Computed properties of Hf3TiNb2CoSb2 (Amm2)

Hf3TiNb2CoSb2 was modelled from Hf3Zr3CoSb2 (P-62m; itself a constructed crystal) by replacing Zr by Ti, then replacing 66.7% of the Ti by Nb in an ordered pattern.

Our DFT code relaxed the cell in r2SCAN, with our DFT code's soft PAW datasets, plane waves to 500 eV, Gaussian smearing of 0.1 eV. A copy was also relaxed with the hybrid HSE06 (our DFT code), PBEsol (our DFT code) and the machine-learned potential MACE-MPA-0.

Computing times, on virtual CPUs of a shared AMD EPYC server
Method | k-points | One run
r2SCAN (our DFT code) | 5×5×9 | 2.3 min on 1 CPU
PBEsol (our DFT code) | 5×5×9 | 1.9 min on 1 CPU
r2SCAN+rVV10 (our DFT code) | 5×5×9 | 1.7 min on 1 CPU
OFR2 (VASP) | 5×5×9 | not given
HSE06 (our DFT code) | 5×5×9 | 89 s on 8 CPUs
MACE-MPA-0 | n/a | under 1 s on 1 CPU
One run is the wall time to compute the 9-atom cell from scratch, at fixed geometry with those k-points, plus any analysis of its bands, orbitals and charges, which differs between methods.

The properties listed below are for a state with no moment on Co. HSE06 tends to make a metal's bands too wide and its moments too large, so a GGA is often nearer to measurement. The density of states is a broadened average over interpolated bands, and can be 20% or more from the value at the Fermi level itself.

data_Hf3TiNb2CoSb2
_symmetry_space_group_name_H-M 'Amm2'
_symmetry_Int_Tables_number 38
_cell_length_a 3.479
_cell_length_b 13.082
_cell_length_c 7.552
_cell_angle_alpha 90
_cell_angle_beta 90
_cell_angle_gamma 90
loop_
_atom_site_label
_atom_site_fract_x
_atom_site_fract_y
_atom_site_fract_z
Co1 0.5 0 0.0025
Nb1 0.5 0.2979 0.2978
Ti1 0.5 0 0.4018
Sb1 0 0.1648 0.499
Hf1 0 0.1219 0.1209
Hf2 0 0 0.7603

Property | r2SCAN | HSE06 | PBEsol | MACE-MPA-0
Formation energy (eV/atom) | −0.374 | −0.360 | −0.387 | −0.356
Volume per atom (Å³) | 19.10 | 18.95 | 18.66 | 19.24
Bulk modulus (GPa) | 147 | n/a | 150 | 151
Density of states within 0.4 eV of E_F (states/eV per atom) | 0.60 | 0.42 | 0.68 | n/a
Shear modulus (GPa) | 75 | n/a | 73 | 56
Debye temperature from elasticity (K) | 333 | n/a | 329 | 291

It has no band gap in r2SCAN, and the states at the Fermi level are mainly Nb d, Hf d and Ti d. It has none in HSE06 either.

At 0 K, PBEsol finds no imaginary vibration at the zone centre.